Relaxed crystal structures

Cu2GeTe3 (Cc), relaxed in r2SCAN:
{"group": "Cc", "cell": {"a": 7.313, "b": 12.691, "c": 7.349, "beta": 109.36}, "sites": [["Cu", "4a", 0, 0.0836, 0], ["Cu", "4a", 0.0139, 0.2511, 0.5039], ["Ge", "4a", 0.0194, 0.4135, 0.0172], ["Te", "4a", 0.3745, 0.0886, 0.1254], ["Te", "4a", 0.383, 0.2538, 0.6365], ["Te", "4a", 0.3986, 0.4153, 0.131]]}

AgGe2As3 (Cc), relaxed in r2SCAN:
{"group": "Cc", "cell": {"a": 7.02, "b": 12.305, "c": 6.978, "beta": 107.9}, "sites": [["Ag", "4a", 0, 0.0814, 0], ["Ge", "4a", -0.0048, 0.2553, 0.4983], ["Ge", "4a", 0.0192, 0.4159, 0.0014], ["As", "4a", 0.382, 0.0779, 0.127], ["As", "4a", 0.3725, 0.2448, 0.6195], ["As", "4a", 0.3775, 0.4067, 0.1193]]}

CuGe2Sb3 (Cc), relaxed in r2SCAN:
{"group": "Cc", "cell": {"a": 7.413, "b": 12.834, "c": 7.411, "beta": 109.41}, "sites": [["Cu", "4a", 0, 0.0834, 0], ["Ge", "4a", 0.0023, 0.2487, 0.5101], ["Ge", "4a", 0.0187, 0.4182, 0.0108], ["Sb", "4a", 0.361, 0.0822, 0.1268], ["Sb", "4a", 0.3869, 0.2561, 0.6248], ["Sb", "4a", 0.3968, 0.425, 0.1423]]}

CuSi2Sb3 (Cc), relaxed in r2SCAN:
{"group": "Cc", "cell": {"a": 7.281, "b": 12.642, "c": 7.284, "beta": 109.08}, "sites": [["Cu", "4a", 0, 0.0835, 0], ["Si", "4a", 0.0003, 0.2506, 0.5081], ["Si", "4a", 0.0185, 0.4176, 0.009], ["Sb", "4a", 0.3661, 0.0813, 0.128], ["Sb", "4a", 0.3837, 0.2533, 0.6249], ["Sb", "4a", 0.3916, 0.4204, 0.1368]]}
